Relaxed structures: amorphous SiO2/HfO2 with an oxide layer of 50% Be and 50% Ta

Each slab has the added oxide between SiO2 below and HfO2 above. Learned potentials melted, quenched and relaxed it. DFT then relaxed only its middle, for up to 12 steps.

A slab (Be4Hf24O110Si24Ta4), relaxed in r2SCAN:
166
Lattice="10.5 0 0 0 10.5 0 0 0 29" pbc="T T F"
O 3.78 10.468 5.381
O 1.109 0.936 5.46
O 6.567 9.819 5.64
O 9.047 0.356 5.67
O 8.426 7.992 5.798
Si 2.573 0.771 6.141
Si 8.095 9.594 6.172
Si 10.237 1.318 6.295
O 10.096 2.97 6.305
O 6.473 6.124 6.297
Si 5.128 10.182 6.305
O 3.135 2.263 6.479
O 8.878 5.301 6.544
Si 7.968 6.648 6.654
O 5.051 3.951 6.824
O 5.435 1.147 6.987
O 4.681 8.892 7.19
Si 4.541 2.48 7.275
Si 9.962 4.317 7.267
Si 5.628 5.337 7.447
O 0.673 5.413 7.547
O 2.347 10.496 7.576
O 10.433 0.871 7.849
O 8.275 9.634 7.785
O 2.32 7.533 7.965
O 4.578 6.407 8.055
O 7.896 7.128 8.223
Si 3.906 7.888 8.204
Si 0.96 6.769 8.441
O 10.276 7.886 8.428
O 6.603 4.826 8.646
Si 1.273 0.52 8.681
O 9.624 3.639 8.714
Si 8.754 8.41 8.737
O 4.354 2.448 8.882
O 1.826 1.885 9.381
O 4.137 8.313 9.737
Si 3.164 2.613 9.918
O 1.12 10.014 9.94
O 1.157 6.288 9.979
O 2.734 4.16 10.159
O 8.461 8.88 10.224
Si 9.299 3.763 10.283
Si 6.714 5.15 10.27
O 8.322 5.022 10.55
O 6.098 6.614 10.502
O 8.697 2.364 10.795
Si 1.49 4.963 10.791
Si 5.047 7.761 10.98
O 0.207 4.036 11.058
O 3.801 1.974 11.247
O 6.062 4.184 11.421
O 5.981 9.021 11.379
Si 7.582 9.147 11.581
Si 0.993 10.147 11.558
O 7.774 0.202 12.025
O 10.322 0.657 11.952
Si 8.871 1.38 12.084
O 0.735 8.607 12.065
O 4.106 7.244 12.155
O 1.948 5.414 12.315
O 2.295 0.203 12.376
O 8.113 8.072 12.615
Si 3.21 1.513 12.662
Be 6.103 3.868 12.837
Be 3.138 6.509 12.98
O 2.317 2.809 13.155
O 8.724 2.273 13.405
Si 2.197 4.335 13.587
Si 0.631 8.093 13.577
O 4.351 1.281 13.752
O 3.558 5.182 13.983
O 10.001 7.004 14.022
O 2.128 7.468 14.047
Be 8.596 7.895 13.986
O 5.907 3.751 14.323
O 0.422 9.361 14.54
O 1.047 4.516 14.65
Be 9.483 2.485 14.683
O 7.968 8.807 15.06
O 10.496 1.461 15.239
Hf 5.321 1.717 15.43
O 5.894 6.857 15.352
Hf 4.871 5.106 15.534
O 5.646 10.21 15.62
O 9.135 3.707 15.686
Hf 10.237 5.565 15.716
Si 2.31 7.662 15.716
Ta 0.849 0.044 15.995
O 3.981 3.146 15.97
Ta 6.447 8.551 16.007
O 2.578 9.261 16.002
O 8.623 6.587 16.22
O 3.482 6.671 16.209
O 7.049 2.195 16.439
O 0.998 7.005 16.409
O 2.184 1.097 17.08
Ta 8.333 3.114 17.379
O 0.115 9.683 17.444
O 4.693 1.261 17.684
O 9.546 1.773 17.737
O 4.686 4.884 17.659
O 7.305 4.882 17.718
O 7.426 8.222 17.705
O 4.951 8.612 17.665
O 2.122 4.611 17.763
O 9.847 4.973 17.807
Hf 3.26 2.91 17.904
Hf 3.335 10.011 18.013
Ta 8.345 6.509 18.079
Hf 3.092 6.354 18.288
O 2.441 8.24 18.329
O 7.033 2.923 19.101
Hf 0.256 1.214 19.292
O 1.719 2.706 19.258
Hf 0.684 4.508 19.296
Hf 5.886 4.759 19.287
Hf 0.646 8.526 19.293
Hf 6.048 8.517 19.335
Hf 5.901 1.28 19.367
O 9.558 7.09 19.427
O 7.03 10.226 19.363
O 1.815 10.33 19.404
O 6.94 6.554 19.508
O 1.501 6.366 19.552
O 4.445 3.12 19.667
O 9.745 3.116 19.841
O 4.429 6.454 19.767
O 4.486 10.071 19.768
O 9.782 10.03 19.864
O 0.349 1.334 21.412
O 5.602 1.335 21.418
O 0.352 4.83 21.41
O 5.601 4.836 21.419
O 0.351 8.332 21.412
O 5.604 8.332 21.417
O 3.076 1.337 21.614
O 8.322 1.336 21.606
O 3.074 4.838 21.613
O 8.324 4.838 21.605
O 3.074 8.339 21.614
O 8.326 8.335 21.606
Hf 4.19 3.089 21.903
Hf 9.438 3.086 21.892
Hf 4.188 6.589 21.904
Hf 9.44 6.586 21.893
Hf 4.19 10.087 21.905
Hf 9.439 10.087 21.894
Hf 1.603 1.336 22.998
Hf 6.856 1.334 23
Hf 1.602 4.834 22.999
Hf 6.857 4.837 23
Hf 1.601 8.335 23
Hf 6.858 8.333 23
O 0.309 3.087 23.366
O 2.75 3.087 23.427
O 5.562 3.089 23.375
O 8.003 3.087 23.419
O 0.308 6.586 23.367
O 2.748 6.587 23.427
O 5.562 6.591 23.374
O 8.005 6.585 23.423
O 0.31 10.086 23.367
O 2.75 10.087 23.429
O 5.564 10.085 23.375
O 8.005 10.085 23.422

A slab (Be4Hf24O110Si24Ta4), relaxed in r2SCAN:
166
Lattice="10.5 0 0 0 10.5 0 0 0 29" pbc="T T F"
O 0.8 4.905 5.33
O 2.121 7.28 5.314
O 3.674 9.359 5.619
O 4.831 1.484 5.723
O 0.813 2.128 5.675
O 10.127 7.461 5.685
O 3.021 3.514 5.791
Si 0.868 6.426 5.898
O 6.137 9.443 5.954
Si 1.425 3.586 6.078
O 0.05 10.174 6.088
Si 4.831 10.38 6.198
Si 3.241 7.932 6.286
Si 4.372 2.923 6.479
O 5.405 4.219 6.464
O 4.287 6.705 6.47
Si 9.913 8.779 6.638
O 6.742 6.724 6.707
Si 0.687 0.964 6.825
O 8.355 8.876 6.868
Si 6.857 8.357 6.95
Si 5.452 5.758 7.077
O 1.055 6.288 7.516
O 2.126 0.716 7.568
O 1.073 3.748 7.654
O 2.691 8.242 7.803
O 4.603 10.493 7.79
O 10.264 1.556 8.049
O 4.023 2.496 8.022
O 0.096 8.623 8.101
Si 3.498 0.993 8.42
Si 1.317 7.613 8.406
O 6.269 8.581 8.436
O 5.309 5.519 8.684
Si 0.381 2.865 8.808
O 9.614 3.63 9.505
O 3.381 0.747 9.958
O 1.456 2.618 9.995
O 3.119 4.626 10.008
Si 4.734 4.766 10.024
O 1.635 7.54 9.986
Si 6.672 8.846 9.978
O 8.098 9.628 10.214
O 5.373 3.293 10.395
O 6.913 7.391 10.639
O 5.44 9.632 10.678
Si 2.007 3.868 10.909
Si 9.694 4.268 11.002
O 0.262 9.448 11.026
O 8.767 5.58 11.111
Si 4.137 10.463 11.141
O 0.714 4.816 11.171
O 5.027 5.678 11.34
Si 1.592 8.551 11.263
Si 9.189 9.517 11.435
O 2.955 9.416 11.595
Si 7.927 6.806 11.747
O 7.128 1.916 11.838
Si 5.642 2.513 11.817
O 4.634 1.232 12.069
O 9.418 3.103 12.117
O 8.824 8.096 12.219
O 9.127 0.361 12.322
O 2.496 3.404 12.372
O 1.369 7.6 12.554
Si 8.515 1.832 12.672
Si 5.636 5.325 12.79
O 7.066 6.094 12.936
O 5.611 3.701 12.957
O 4.704 5.953 13.949
O 6.015 9.816 13.896
O 2.293 1.397 14.058
O 1.564 5.289 14.118
O 8.405 1.913 14.259
Ta 1.923 3.386 14.259
Ta 1.614 7.154 14.362
O 2.481 9.043 14.472
Ta 2.795 0.128 15.254
O 0.5 3.167 15.438
O 3.343 3.457 15.405
O 0.121 7.431 15.358
Si 4.59 6.503 15.45
Be 8.564 1.255 15.571
O 3.038 6.894 15.648
Ta 6.144 9.556 15.592
O 5.59 7.736 15.769
O 7.834 10.409 16.071
O 4.6 0.09 16.199
O 1.415 0.257 16.433
O 8.572 5.938 16.476
Be 9.796 6.789 16.464
Be 3.717 4.197 16.627
O 4.81 5.311 16.551
Be 10.123 3.042 16.679
O 9.211 1.79 16.929
O 10.296 4.056 17.991
O 10.363 6.864 17.988
O 3.087 4.171 18.072
O 6.503 9.478 18.092
Hf 8.233 0.319 18.162
O 3.166 1.474 18.201
O 6.49 1.492 18.176
O 6.591 4.266 18.327
Hf 8.168 5.615 18.312
O 6.518 6.787 18.26
O 3.132 9.438 18.281
O 10.089 9.792 18.294
Hf 1.504 0.178 18.436
O 3.101 6.652 18.369
Hf 4.832 0.328 18.541
Hf 1.386 5.636 18.602
Hf 4.91 5.632 18.649
O 1.159 1.81 19.626
O 8.51 1.79 19.632
Hf 3.098 2.876 19.685
Hf 6.64 2.856 19.703
Hf 6.631 8.225 19.723
Hf 10.088 8.276 19.695
Hf 10.053 3.046 19.767
O 8.438 7.094 19.773
Hf 3.106 8.124 19.8
O 4.841 1.805 20.012
O 1.278 7.035 20.05
O 4.878 7.085 20.099
O 8.274 9.604 20.118
O 1.372 4.333 20.168
O 4.756 4.297 20.18
O 8.434 4.332 20.155
O 1.382 9.552 20.195
O 4.884 9.603 20.192
O 3.101 3.186 21.838
O 6.599 3.188 21.84
O 10.1 3.183 21.843
O 3.101 8.435 21.854
O 6.599 8.436 21.855
O 10.1 8.432 21.853
O 3.101 0.461 22.042
O 6.604 0.461 22.044
O 10.101 0.455 22.047
O 3.1 5.713 22.039
O 6.606 5.713 22.044
O 10.103 5.711 22.04
Hf 1.351 4.598 22.324
Hf 4.852 4.601 22.324
Hf 8.353 4.598 22.328
Hf 1.353 9.846 22.338
Hf 4.851 9.848 22.338
Hf 8.35 9.846 22.34
Hf 3.102 1.937 23.424
Hf 6.602 1.936 23.425
Hf 10.102 1.932 23.426
Hf 3.102 7.179 23.434
Hf 6.603 7.182 23.435
Hf 10.103 7.179 23.434
O 1.354 3.227 23.795
O 4.848 3.229 23.795
O 8.348 3.225 23.797
O 1.352 8.474 23.81
O 4.85 8.474 23.81
O 8.347 8.473 23.811
O 1.352 0.788 23.856
O 4.852 0.79 23.855
O 8.352 0.787 23.86
O 1.351 6.033 23.855
O 4.851 6.034 23.854
O 8.357 6.032 23.858

A slab (Be4Hf24O110Si24Ta4), relaxed in r2SCAN:
166
Lattice="10.5 0 0 0 10.5 0 0 0 29" pbc="T T F"
O 8.537 1.519 5.433
O 7.318 6.586 5.535
O 7.627 9.33 5.47
O 8.149 4.062 5.708
O 9.685 7.836 5.666
O 0.241 3.421 5.776
O 1.026 5.926 5.94
Si 9.214 2.897 6.093
O 5.529 4.662 6.08
Si 8.112 7.9 6.1
Si 7.677 0.293 6.164
O 2.837 4.144 6.327
Si 7.079 5.138 6.27
Si 0.442 7.311 6.518
O 6.146 0.677 6.598
Si 1.261 4.443 6.577
O 1.574 8.473 6.784
Si 4.309 4.074 7.006
O 4.557 2.524 7.318
O 8.451 0.153 7.582
O 9.367 2.627 7.69
O 7.882 7.853 7.721
Si 5.653 1.527 7.917
O 7.405 5.312 7.862
O 10.353 6.924 7.969
O 3.285 7.091 8.082
O 0.984 4.418 8.197
Si 2.449 8.462 8.168
O 4.376 4.827 8.441
Si 8.473 1.536 8.45
O 7.002 2.208 8.52
O 3.362 9.729 8.516
Si 7.291 6.694 8.71
O 2.216 1.949 8.889
O 5.745 7.101 8.858
Si 4.351 6.326 9.016
O 4.855 0.987 9.205
Si 3.258 0.699 9.306
Si 1.415 3.339 9.4
Si 0.075 7.63 9.411
O 1.535 8.296 9.475
O 9.625 8.91 9.594
O 8.87 0.889 9.947
O 7.982 6.721 10.122
O 0.026 2.993 10.211
O 2.376 4.13 10.474
O 3.985 6.425 10.617
O 0.014 6.516 10.559
Si 9.047 9.94 10.685
O 2.869 0.471 10.849
O 7.624 9.24 11.127
Si 7.551 7.646 11.405
O 4.466 8.932 11.392
Si 10.207 3.201 11.806
Si 4.62 7.376 11.78
O 6.176 7.058 11.881
Si 9.898 6.219 12.018
O 10.015 9.74 12.031
Si 3.373 9.954 11.998
Si 2.481 3.978 12.104
O 9.542 4.666 12.087
O 2.118 9.01 12.373
O 3.717 3.049 12.549
O 1.142 3.189 12.499
O 8.632 7.141 12.473
O 9.349 2.087 12.58
O 2.499 5.307 13.033
O 0.441 6.887 13.043
O 3.961 0.306 13.239
O 4.221 7.106 13.33
Ta 0.511 8.746 13.344
Ta 3.765 1.984 14.158
Si 8.919 2.038 14.178
Si 3.061 6.311 14.185
O 7.952 0.713 14.263
O 6.566 8.937 14.509
O 1.435 10.057 14.499
O 8.226 3.392 14.565
O 2.007 2.399 14.673
O 2.052 7.445 14.786
O 9.65 8.89 14.773
O 5.104 3.017 14.861
Be 5.205 4.529 15.041
O 6.464 5.409 14.995
Be 7.896 4.741 15.114
O 10.118 1.592 15.239
O 3.95 5.499 15.327
Ta 8.028 9.679 15.38
Hf 5.921 7.311 15.517
Ta 1.407 0.844 15.775
Be 2.672 8.487 15.761
O 8.921 5.585 15.916
O 4.228 8.37 15.852
O 3.426 1.06 15.993
Be 9.134 7.034 16.434
O 7.774 7.857 16.408
O 2.255 9.498 16.97
O 7.97 0.127 17.073
O 0.329 0.431 17.337
O 8.12 3.311 17.53
O 5.378 3.52 17.546
O 10.27 6.825 17.54
O 5.475 6.9 17.529
O 0.166 3.283 17.59
O 2.896 3.468 17.558
O 2.806 6.867 17.653
O 5.14 10.399 17.734
Hf 4.185 1.815 17.786
Hf 9.441 4.899 17.782
Hf 9.245 1.67 17.875
Hf 4.009 8.619 17.924
Hf 3.936 5.176 17.968
O 2.585 1.414 18.953
Hf 6.701 3.456 19.046
O 7.84 5.337 18.977
Hf 1.25 6.949 19.04
Hf 1.51 3.312 19.097
O 7.794 8.696 19.112
Hf 1.306 10.209 19.056
Hf 6.716 10.347 19.057
Hf 6.774 7.05 19.154
O 7.82 1.561 19.291
O 2.537 5.122 19.394
O 2.618 8.704 19.384
O 0.031 1.601 19.549
O 5.32 1.787 19.507
O 0.073 5.104 19.515
O 5.3 5.16 19.532
O 0.105 8.661 19.547
O 5.302 8.592 19.555
O 1.21 3.391 21.198
O 6.457 3.396 21.177
O 1.208 6.896 21.201
O 6.456 6.9 21.18
O 1.21 10.398 21.199
O 6.455 10.407 21.176
O 3.928 3.398 21.381
O 9.183 3.393 21.385
O 3.926 6.9 21.378
O 9.183 6.897 21.388
O 3.926 10.399 21.379
O 9.182 10.396 21.383
Hf 5.045 1.649 21.66
Hf 10.3 1.645 21.68
Hf 5.044 5.15 21.661
Hf 10.297 5.145 21.683
Hf 10.299 8.648 21.682
Hf 5.043 8.651 21.659
Hf 2.465 3.396 22.78
Hf 7.705 3.394 22.766
Hf 2.465 6.897 22.78
Hf 7.706 6.898 22.767
Hf 2.465 10.397 22.781
Hf 7.706 10.398 22.765
O 6.413 1.654 23.137
O 6.412 5.151 23.134
O 6.413 8.656 23.13
O 1.169 1.649 23.157
O 3.614 1.646 23.197
O 8.855 1.644 23.199
O 1.168 5.147 23.157
O 3.612 5.149 23.195
O 8.852 5.144 23.198
O 1.169 8.649 23.157
O 3.613 8.647 23.196
O 8.853 8.648 23.2

A slab (Be4Hf24O110Si24Ta4), relaxed in r2SCAN:
166
Lattice="10.5 0 0 0 10.5 0 0 0 29" pbc="T T F"
O 0.289 7.352 5.42
O 8.168 8.371 5.419
O 7.539 0.433 5.579
O 8.546 5.795 5.628
O 2.95 8.216 5.625
O 5.524 9.154 5.55
O 7.878 3.098 5.954
Si 9.219 7.242 5.953
Si 7.068 9.426 6.02
O 3.415 0.221 6.281
O 9.895 1.526 6.347
O 10.325 4.081 6.325
Si 1.636 7.568 6.346
Si 4.06 9.236 6.28
Si 8.732 4.411 6.447
Si 8.265 1.59 6.456
O 1.94 2.366 6.474
Si 0.412 2.685 6.89
O 2.099 6.208 7.119
Si 2.875 1.327 7.324
O 1.203 8.597 7.536
O 9.375 7.399 7.571
O 7.112 9.356 7.652
O 4.313 8.902 7.831
O 7.849 1.303 8.034
O 4.19 2.051 7.97
O 8.316 4.594 7.991
Si 10.303 8.498 8.334
O 9.588 9.929 8.284
O 1.874 0.763 8.514
O 0.317 2.795 8.519
O 5.764 4.244 8.52
O 3.12 4.274 8.544
Si 2.657 5.803 8.594
Si 8.041 10.284 8.62
Si 4.426 3.384 8.873
O 3.954 6.67 9.05
Si 7.218 4.507 9.174
Si 4.202 8.253 9.299
Si 0.991 1.7 9.522
O 1.478 5.911 9.688
O 7.109 5.978 9.866
O 0.051 8.102 9.875
O 7.66 10.071 10.124
O 5.542 8.487 10.165
O 2.985 8.904 10.175
O 7.58 3.49 10.436
O 0.021 0.809 10.486
O 4.506 3.199 10.467
O 1.994 2.425 10.566
Si 0.434 6.703 10.607
O 9.542 5.917 10.749
Si 6.756 9.09 11.024
Si 8.028 6.279 11.159
O 7.756 7.841 11.56
Si 2.74 9.409 11.7
O 3.278 0.438 11.861
Si 2.45 1.85 12.024
Si 4.487 3.791 11.97
Si 0.159 0.364 12.068
Si 7.41 3.655 12.074
O 1.006 6.868 12.102
O 1.135 9.505 12.121
O 4.296 5.4 12.162
O 7.678 5.253 12.362
O 6.492 9.886 12.351
O 5.903 3.351 12.556
O 3.377 8.268 12.66
O 9.278 0.197 12.82
O 1.077 1.504 12.808
O 3.317 2.986 12.76
O 8.262 2.743 13.107
Ta 4.231 6.753 13.526
O 5.849 7.8 13.584
Be 8.595 1.191 13.798
O 9.574 8.281 13.762
Hf 7.607 8.938 13.784
Ta 0.764 7.573 13.864
O 2.55 6.189 14.328
O 7.506 0.234 14.619
Be 8.099 3.145 14.675
O 5.637 5.689 14.678
O 1.786 8.802 14.936
O 0.005 6.25 14.953
O 9.25 2.032 15.152
Be 5.883 7.306 15.157
O 6.561 2.757 15.263
O 8.365 4.513 15.444
O 4.301 7.453 15.603
O 4.653 10.052 15.629
O 7.171 8.048 15.658
Hf 6.069 0.932 15.92
Hf 6.225 4.551 16.19
O 1.297 4.447 16.342
Ta 10.018 5.021 16.309
Ta 3.116 9.104 16.314
Hf 2.911 5.63 16.367
O 4.345 4.314 16.58
Si 9.226 1.818 16.735
O 2.392 0.212 16.911
Be 7.278 7.633 17.133
O 7.81 1.044 17.156
O 2.319 7.459 17.223
O 9.654 3.233 17.498
O 6.506 6.293 17.461
O 10.209 0.852 17.596
O 5.218 1.423 17.661
O 9.77 6.213 17.652
O 6.899 3.805 18.187
O 7.972 8.464 18.219
O 2.342 2.57 18.436
O 2.954 5.444 18.467
O 3.605 9.146 18.489
Hf 8.809 10.194 18.597
Hf 3.023 0.61 18.775
Hf 0.375 2.507 19.16
Hf 2.953 7.343 19.248
O 10.319 9.136 19.166
Hf 6.192 2.178 19.257
Hf 6.357 5.467 19.298
Hf 9.79 7.289 19.382
Hf 3.014 3.926 19.732
O 7.981 1.075 19.82
O 5.038 3.839 19.797
O 1.278 0.867 19.892
O 8.13 6.158 19.925
O 4.704 6.52 19.905
O 1.142 6.741 19.898
O 4.574 1.123 19.974
O 1.026 4.034 20.055
O 2.909 2.419 21.548
O 6.406 2.415 21.547
O 9.909 2.413 21.547
O 2.902 7.667 21.542
O 6.408 7.664 21.544
O 9.911 7.664 21.544
O 2.907 5.14 21.738
O 6.409 5.139 21.738
O 9.908 5.135 21.734
O 2.909 10.392 21.739
O 6.408 10.389 21.736
O 9.909 10.388 21.735
Hf 1.159 1.008 22.03
Hf 4.659 1.009 22.031
Hf 8.159 1.006 22.029
Hf 1.157 6.258 22.026
Hf 4.658 6.256 22.026
Hf 8.16 6.255 22.027
Hf 2.908 3.673 23.131
Hf 6.408 3.671 23.13
Hf 9.908 3.671 23.129
Hf 2.907 8.921 23.127
Hf 6.408 8.921 23.126
Hf 9.908 8.92 23.127
O 1.158 2.381 23.502
O 4.659 2.381 23.503
O 8.158 2.38 23.498
O 1.158 7.63 23.5
O 4.654 7.631 23.494
O 8.16 7.63 23.497
O 1.156 4.822 23.556
O 4.657 4.823 23.556
O 8.16 4.822 23.557
O 1.157 10.072 23.556
O 4.659 10.071 23.556
O 8.157 10.071 23.555

A slab (Be4Hf24O110Si24Ta4), relaxed in r2SCAN:
166
Lattice="10.5 0 0 0 10.5 0 0 0 29" pbc="T T F"
O 8.62 4.161 5.34
O 5.714 4.137 5.532
O 0.747 5.16 5.498
O 2.702 7.331 5.625
O 5.277 7.773 5.812
O 7.341 6.293 5.949
O 3.892 2.138 5.96
Si 7.195 4.681 6.01
O 3.81 9.864 6.137
Si 10.064 4.243 6.159
O 3.202 4.806 6.248
Si 2.022 5.938 6.215
Si 4.367 3.67 6.383
Si 3.845 8.242 6.38
O 0.061 2.708 6.509
O 7.486 8.92 6.598
Si 6.628 7.547 6.665
O 9.301 0.423 6.778
Si 3.911 0.792 6.918
Si 8.727 9.537 7.429
O 7.202 4.192 7.548
O 9.757 8.275 7.511
Si 9.943 1.676 7.633
O 9.688 4.899 7.611
O 1.394 6.51 7.597
O 2.667 0.768 7.928
O 5.21 1.019 7.914
O 4.679 3.568 7.972
O 3.847 7.892 7.983
O 6.277 7.185 8.232
Si 0.535 7.675 8.318
Si 8.517 4.153 8.468
O 8.979 2.593 8.584
O 1.433 8.998 8.562
O 0.371 0.977 8.764
Si 5.148 2.332 8.9
O 8.257 10.079 8.88
Si 1.675 0.043 8.965
Si 4.896 7.31 9.09
O 0.102 6.975 9.705
O 6.458 2.727 9.775
O 8.271 5.047 9.768
O 4.075 1.911 10.033
O 4.42 6.037 9.985
O 5.022 8.467 10.185
Si 8.348 10.383 10.447
O 2.237 0.148 10.49
O 9.765 9.72 10.863
O 8.174 1.357 11.076
O 2.075 5.704 11.084
Si 0.636 6.405 11.125
O 7.094 9.626 11.088
Si 3.491 0.924 11.169
Si 7.058 2.517 11.295
Si 8.455 5.151 11.366
Si 3.669 5.776 11.453
Si 5.616 9.2 11.452
O 10.026 5.357 11.686
O 4.545 10.335 11.792
O 7.853 3.776 11.915
O 4.177 4.34 12.036
O 7.603 6.388 11.998
O 0.643 7.714 12.081
Si 10.172 8.983 12.235
O 5.822 2.281 12.318
O 3.197 1.905 12.424
O 3.915 6.885 12.564
Si 4.404 2.947 12.822
O 5.992 8.295 12.818
O 8.771 8.565 12.93
Si 7.51 7.585 13.081
O 0.442 10.045 13.151
Be 4.66 7.62 13.642
O 4.428 3.047 14.443
O 8.683 2.386 14.638
O 7.476 7.2 14.624
Ta 0.712 10.122 14.996
O 4.448 7.962 15.087
O 0.685 1.453 15.235
Be 10.149 2.58 15.188
O 2.061 8.943 15.351
Be 2.99 7.7 15.688
O 9.635 9.421 15.699
O 3.319 0.929 16.137
O 6.383 1.657 16.22
Ta 4.561 2.255 16.19
Ta 7.932 2.97 16.234
O 9.848 3.706 16.236
O 6.73 4.379 16.237
Ta 8.241 8.005 16.219
Be 5.174 8.71 16.235
O 6.571 9.417 16.205
O 2.667 6.454 16.477
O 9.447 6.658 16.545
O 7.061 7.297 17.528
O 4.216 3.487 17.588
O 4.414 8.934 17.625
O 8.495 1.322 17.652
Hf 10.091 5.06 17.85
Hf 6.722 0.108 17.899
O 1.401 3.979 17.891
O 8.502 9.259 17.942
O 4.861 1.043 18.04
O 1.234 1.229 17.985
O 1.268 9.274 17.966
Hf 2.991 0.062 18.147
O 8.253 3.861 18.064
Hf 2.891 5.434 18.09
O 4.871 6.041 18.168
Hf 6.759 5.394 18.341
Hf 10.139 0.014 18.368
O 0.909 6.37 18.594
O 8.721 6.114 19.024
Hf 1.362 2.704 19.444
Hf 4.807 7.79 19.37
Hf 4.762 2.59 19.502
Hf 8.095 7.916 19.513
Hf 1.431 8.001 19.519
O 6.67 1.521 19.557
Hf 8.384 2.544 19.571
O 6.465 9.331 19.643
O 3.057 1.459 19.678
O 3.071 6.803 19.668
O 10.003 1.332 19.846
O 10.109 3.937 19.847
O 3.081 3.985 19.928
O 6.394 4.031 19.871
O 10.037 9.049 19.927
O 3.09 9.316 19.883
O 6.471 6.774 19.97
O 1.278 2.877 21.581
O 4.777 2.882 21.579
O 8.285 2.877 21.581
O 1.281 8.126 21.589
O 4.78 8.131 21.587
O 8.289 8.126 21.59
O 1.277 0.154 21.784
O 4.779 0.156 21.779
O 8.281 0.152 21.783
O 1.28 5.405 21.782
O 4.781 5.409 21.774
O 8.282 5.405 21.779
Hf 3.03 4.294 22.063
Hf 6.53 4.295 22.062
Hf 10.031 4.292 22.067
Hf 3.027 9.543 22.072
Hf 6.529 9.543 22.071
Hf 10.031 9.54 22.075
Hf 1.278 1.631 23.169
Hf 4.778 1.632 23.163
Hf 8.279 1.629 23.167
Hf 1.281 6.877 23.174
Hf 4.782 6.878 23.169
Hf 8.284 6.876 23.172
O 3.027 2.927 23.538
O 6.527 2.926 23.533
O 10.028 2.925 23.543
O 3.029 8.174 23.545
O 6.532 8.174 23.543
O 3.029 0.486 23.594
O 6.527 0.485 23.591
O 10.027 0.484 23.597
O 3.034 5.732 23.591
O 6.531 5.732 23.59
O 10.03 5.73 23.595
O 10.034 8.172 23.552
